Relaxed crystal structures

NiIrGe2 (Pmn21), relaxed in r2SCAN:
{"group": "Pmn2_1", "cell": {"a": 3.586, "b": 5.338, "c": 6.101}, "sites": [["Ni", "2a", 0, 0.7507, 0.19], ["Ir", "2a", 0, 0.2536, 0.2892], ["Ge", "2a", 0, 0.9465, 0.5777], ["Ge", "2a", 0, 0.4383, 0.9056]]}

Ni3IrSe8 (R-3), relaxed in r2SCAN:
{"group": "R-3", "cell": {"a": 8.478, "c": 10.458}, "sites": [["Ir", "3a", 0, 0, 0], ["Ni", "9e", 0.5, 0, 0], ["Se", "6c", 0, 0, 0.3854], ["Se", "18f", 0.9125, 0.325, 0.2066]]}

NiSe2 (Pa-3), relaxed in r2SCAN:
{"group": "Pa-3", "cell": {"a": 6.034}, "sites": [["Ni", "4a", 0, 0, 0], ["Se", "8c", 0.3861, 0.3861, 0.3861]]}

Ni3IrS8 (P-3m1), relaxed in r2SCAN:
{"group": "P-3m1", "cell": {"a": 6.826, "c": 4.919}, "sites": [["Ir", "1a", 0, 0, 0], ["Ni", "3e", 0.5, 0, 0], ["S", "6i", 0.1712, 0.8288, 0.2396], ["S", "2d", "1/3", "2/3", 0.7767]]}

Ni3ReTe8 (P-3m1), relaxed in r2SCAN:
{"group": "P-3m1", "cell": {"a": 7.749, "c": 5.646}, "sites": [["Re", "1a", 0, 0, 0], ["Ni", "3e", 0.5, 0, 0], ["Te", "6i", 0.1694, 0.8306, 0.2477], ["Te", "2d", "1/3", "2/3", 0.7818]]}

Ni3RhTe8 (R-3), relaxed in r2SCAN:
{"group": "R-3", "cell": {"a": 9.124, "c": 11.263}, "sites": [["Rh", "3a", 0, 0, 0], ["Ni", "9e", 0.5, 0, 0], ["Te", "6c", 0, 0, 0.3726], ["Te", "18f", 0.9198, 0.3389, 0.2093]]}

Ni3RhSe8 (R-3), relaxed in r2SCAN:
{"group": "R-3", "cell": {"a": 8.489, "c": 10.475}, "sites": [["Rh", "3a", 0, 0, 0], ["Ni", "9e", 0.5, 0, 0], ["Se", "6c", 0, 0, 0.3853], ["Se", "18f", 0.9111, 0.3224, 0.2057]]}

Ni3RhAs4Se4 (P1), relaxed in r2SCAN:
{"group": "P1", "cell": {"a": 5.917, "b": 5.893, "c": 5.89, "alpha": 90.21, "beta": 90.07, "gamma": 90.07}, "sites": [["Rh", "1a", 0, 0, 0], ["Ni", "1a", -0.0028, 0.5097, 0.4993], ["Ni", "1a", 0.4877, 0.009, 0.4996], ["Ni", "1a", 0.4869, 0.5023, 0.0005], ["As", "1a", 0.3662, 0.3852, 0.3764], ["As", "1a", 0.1167, 0.6224, 0.8767], ["As", "1a", 0.3715, 0.1277, 0.878], ["As", "1a", 0.1185, 0.8855, 0.38], ["Se", "1a", 0.6098, 0.623, 0.6149], ["Se", "1a", 0.8743, 0.3923, 0.1178], ["Se", "1a", 0.6047, 0.8863, 0.1166], ["Se", "1a", 0.8743, 0.1248, 0.6107]]}

Ni3IrAs4Se4 (P1), relaxed in r2SCAN:
{"group": "P1", "cell": {"a": 5.921, "b": 5.898, "c": 5.898, "alpha": 90.16, "beta": 89.99, "gamma": 89.93}, "sites": [["Ir", "1a", 0, 0, 0], ["Ni", "1a", 0.9966, 0.5102, 0.4991], ["Ni", "1a", 0.4872, 0.0099, 0.4991], ["Ni", "1a", 0.4861, 0.5025, -0.0004], ["As", "1a", 0.3658, 0.3861, 0.3757], ["As", "1a", 0.1149, 0.6223, 0.8759], ["As", "1a", 0.3712, 0.1291, 0.8775], ["As", "1a", 0.1182, 0.8863, 0.3797], ["Se", "1a", 0.6087, 0.6233, 0.6135], ["Se", "1a", 0.8736, 0.3915, 0.1177], ["Se", "1a", 0.6047, 0.8869, 0.1154], ["Se", "1a", 0.8737, 0.1247, 0.6112]]}

Ni3IrAs4S4 (P1), relaxed in OFR2:
{"group": "P1", "cell": {"a": 5.7, "b": 5.693, "c": 5.687, "alpha": 90.56, "beta": 90.4, "gamma": 90.28}, "sites": [["Ir", "1a", 0, 0, 0], ["Ni", "1a", 0.9947, 0.4954, 0.4978], ["Ni", "1a", 0.5106, -0.005, 0.4977], ["Ni", "1a", 0.5101, 0.5041, 0.9981], ["As", "1a", 0.3819, 0.3795, 0.3772], ["As", "1a", 0.1217, 0.6102, 0.8787], ["As", "1a", 0.3889, 0.1209, 0.8793], ["As", "1a", 0.124, 0.8804, 0.3884], ["S", "1a", 0.621, 0.6162, 0.6128], ["S", "1a", 0.8819, 0.387, 0.1183], ["S", "1a", 0.6147, 0.8816, 0.1162], ["S", "1a", 0.8823, 0.1174, 0.6116]]}

Ni3IrAs3Se5 (P1), relaxed in r2SCAN:
{"group": "P1", "cell": {"a": 5.975, "b": 5.935, "c": 5.928, "alpha": 90.35, "beta": 90.57, "gamma": 90.51}, "sites": [["Ir", "1a", 0, 0, 0], ["Ni", "1a", 0.9934, 0.5103, 0.4974], ["Ni", "1a", 0.4863, 0.0043, 0.4998], ["Ni", "1a", 0.4845, 0.5043, 0.9944], ["Se", "1a", 0.3734, 0.3894, 0.3773], ["As", "1a", 0.1111, 0.6254, 0.875], ["As", "1a", 0.3688, 0.1252, 0.8773], ["As", "1a", 0.1134, 0.8869, 0.3801], ["Se", "1a", 0.6079, 0.6226, 0.6131], ["Se", "1a", 0.8764, 0.3923, 0.1134], ["Se", "1a", 0.6045, 0.8879, 0.1111], ["Se", "1a", 0.8745, 0.1221, 0.6116]]}

Ni3IrAs3Se5 (P1), relaxed in OFR2:
{"group": "P1", "cell": {"a": 5.849, "b": 5.877, "c": 5.876, "alpha": 89.86, "beta": 89.92, "gamma": 90.31}, "sites": [["Ir", "1a", 0, 0, 0], ["Ni", "1a", 0.0023, 0.5116, 0.4987], ["Ni", "1a", 0.4927, 0.0094, 0.494], ["Ni", "1a", 0.4924, 0.5068, -0.0011], ["As", "1a", 0.3701, 0.3854, 0.3733], ["As", "1a", 0.1211, 0.6233, 0.8719], ["Se", "1a", 0.3775, 0.1332, 0.8714], ["As", "1a", 0.1225, 0.8837, 0.3802], ["Se", "1a", 0.6173, 0.6276, 0.6131], ["Se", "1a", 0.8756, 0.3918, 0.1216], ["Se", "1a", 0.615, 0.8803, 0.1208], ["Se", "1a", 0.8753, 0.1307, 0.6108]]}

Ni3OsAs4Se4 (P1), relaxed in OFR2:
{"group": "P1", "cell": {"a": 5.862, "b": 5.844, "c": 5.835, "alpha": 90.52, "beta": 90.36, "gamma": 90.39}, "sites": [["Os", "1a", 0, 0, 0], ["Ni", "1a", 0.9988, 0.5088, 0.4986], ["Ni", "1a", 0.4898, 0.0108, 0.4984], ["Ni", "1a", 0.4894, 0.502, 0.9961], ["As", "1a", 0.365, 0.3805, 0.3689], ["As", "1a", 0.1173, 0.6254, 0.8728], ["As", "1a", 0.3693, 0.13, 0.8742], ["As", "1a", 0.1196, 0.8851, 0.3779], ["Se", "1a", 0.6132, 0.6267, 0.6143], ["Se", "1a", 0.8731, 0.3878, 0.1183], ["Se", "1a", 0.6083, 0.8853, 0.1158], ["Se", "1a", 0.8728, 0.1268, 0.6151]]}

Ni7IrAs7TeSe8 (P1), relaxed in OFR2:
{"group": "P1", "cell": {"a": 5.882, "b": 8.302, "c": 8.283, "alpha": 90.05, "beta": 90.28, "gamma": 90.04}, "sites": [["Ir", "1a", -0.0098, -0.0005, 0.0048], ["Ni", "1a", -0.0037, 0.5, 0.497], ["Ni", "1a", 0.9967, 0.5042, 0.9961], ["Ni", "1a", 0.9984, 0.0044, 0.4949], ["Ni", "1a", 0.4879, 0.2565, 0.2459], ["Ni", "1a", 0.4878, 0.7421, 0.7391], ["Ni", "1a", 0.4893, 0.2614, 0.744], ["Ni", "1a", 0.4864, 0.7483, 0.2485], ["As", "1a", 0.3666, 0.3818, 0.9966], ["As", "1a", 0.3638, 0.8764, 0.4921], ["As", "1a", 0.1122, 0.7459, 0.1295], ["As", "1a", 0.1183, 0.2546, 0.6197], ["Te", "1a", 0.3735, 0.0016, 0.8646], ["As", "1a", 0.3638, 0.5013, 0.371], ["As", "1a", 0.1191, 0.622, 0.7441], ["As", "1a", 0.1169, 0.1352, 0.2519], ["Se", "1a", 0.6118, 0.6215, 0.9961], ["Se", "1a", 0.6135, 0.1207, 0.4941], ["Se", "1a", 0.8733, 0.2583, 0.8636], ["Se", "1a", 0.8696, 0.7491, 0.3706], ["Se", "1a", 0.6121, 0.0013, 0.1309], ["Se", "1a", 0.6113, 0.5007, 0.6124], ["Se", "1a", 0.8697, 0.3745, 0.2467], ["Se", "1a", 0.8732, 0.8647, 0.7404]]}

Ni7RhAs7Se8S (P1), relaxed in OFR2:
{"group": "P1", "cell": {"a": 5.81, "b": 8.225, "c": 8.225, "alpha": 90.07, "beta": 89.76, "gamma": 90.11}, "sites": [["Rh", "1a", 0.005, 0.0004, -0.0027], ["Ni", "1a", 0.9953, 0.5002, 0.4979], ["Ni", "1a", 0.9965, 0.5045, 0.995], ["Ni", "1a", 0.9965, 0.0042, 0.4936], ["Ni", "1a", 0.4903, 0.2543, 0.2451], ["Ni", "1a", 0.484, 0.759, 0.7465], ["Ni", "1a", 0.4844, 0.2456, 0.7508], ["Ni", "1a", 0.4894, 0.7506, 0.2474], ["As", "1a", 0.3651, 0.3785, 0.9968], ["As", "1a", 0.3643, 0.8777, 0.495], ["As", "1a", 0.1192, 0.746, 0.1257], ["As", "1a", 0.1199, 0.252, 0.6204], ["S", "1a", 0.3777, 0.0018, 0.8766], ["As", "1a", 0.3663, 0.5018, 0.3741], ["As", "1a", 0.1201, 0.6264, 0.7438], ["As", "1a", 0.119, 0.1331, 0.2505], ["Se", "1a", 0.6114, 0.6223, 0.9952], ["Se", "1a", 0.6122, 0.1207, 0.4943], ["Se", "1a", 0.8734, 0.2574, 0.8629], ["Se", "1a", 0.8697, 0.7505, 0.3673], ["Se", "1a", 0.6122, 0.002, 0.114], ["Se", "1a", 0.609, 0.5011, 0.6208], ["Se", "1a", 0.8706, 0.3741, 0.2465], ["Se", "1a", 0.8752, 0.8691, 0.7393]]}

Ni7RhAs7Se8S (P1), relaxed in r2SCAN:
{"group": "P1", "cell": {"a": 5.856, "b": 8.319, "c": 8.28, "alpha": 90.1, "beta": 89.83, "gamma": 90}, "sites": [["Rh", "1a", 0.0054, 0.0005, 0.9982], ["Ni", "1a", 0.9953, 0.4994, 0.498], ["Ni", "1a", 0.9968, 0.5046, 0.9959], ["Ni", "1a", 0.9955, 0.0039, 0.4925], ["Ni", "1a", 0.4902, 0.2546, 0.2452], ["Ni", "1a", 0.4852, 0.7583, 0.7462], ["Ni", "1a", 0.4855, 0.2461, 0.7512], ["Ni", "1a", 0.4882, 0.7506, 0.2472], ["As", "1a", 0.3665, 0.3814, 0.9981], ["As", "1a", 0.3648, 0.88, 0.4924], ["As", "1a", 0.1171, 0.7468, 0.1267], ["As", "1a", 0.1169, 0.2521, 0.6216], ["S", "1a", 0.3799, 0.0019, 0.8824], ["As", "1a", 0.3668, 0.5017, 0.3756], ["As", "1a", 0.118, 0.6272, 0.7437], ["As", "1a", 0.1177, 0.1343, 0.2501], ["Se", "1a", 0.6093, 0.6198, 0.997], ["Se", "1a", 0.6102, 0.1171, 0.493], ["Se", "1a", 0.8774, 0.2571, 0.862], ["Se", "1a", 0.871, 0.7505, 0.3652], ["Se", "1a", 0.6107, 0.002, 0.1103], ["Se", "1a", 0.6084, 0.5006, 0.6159], ["Se", "1a", 0.872, 0.372, 0.2465], ["Se", "1a", 0.8803, 0.8675, 0.7396]]}
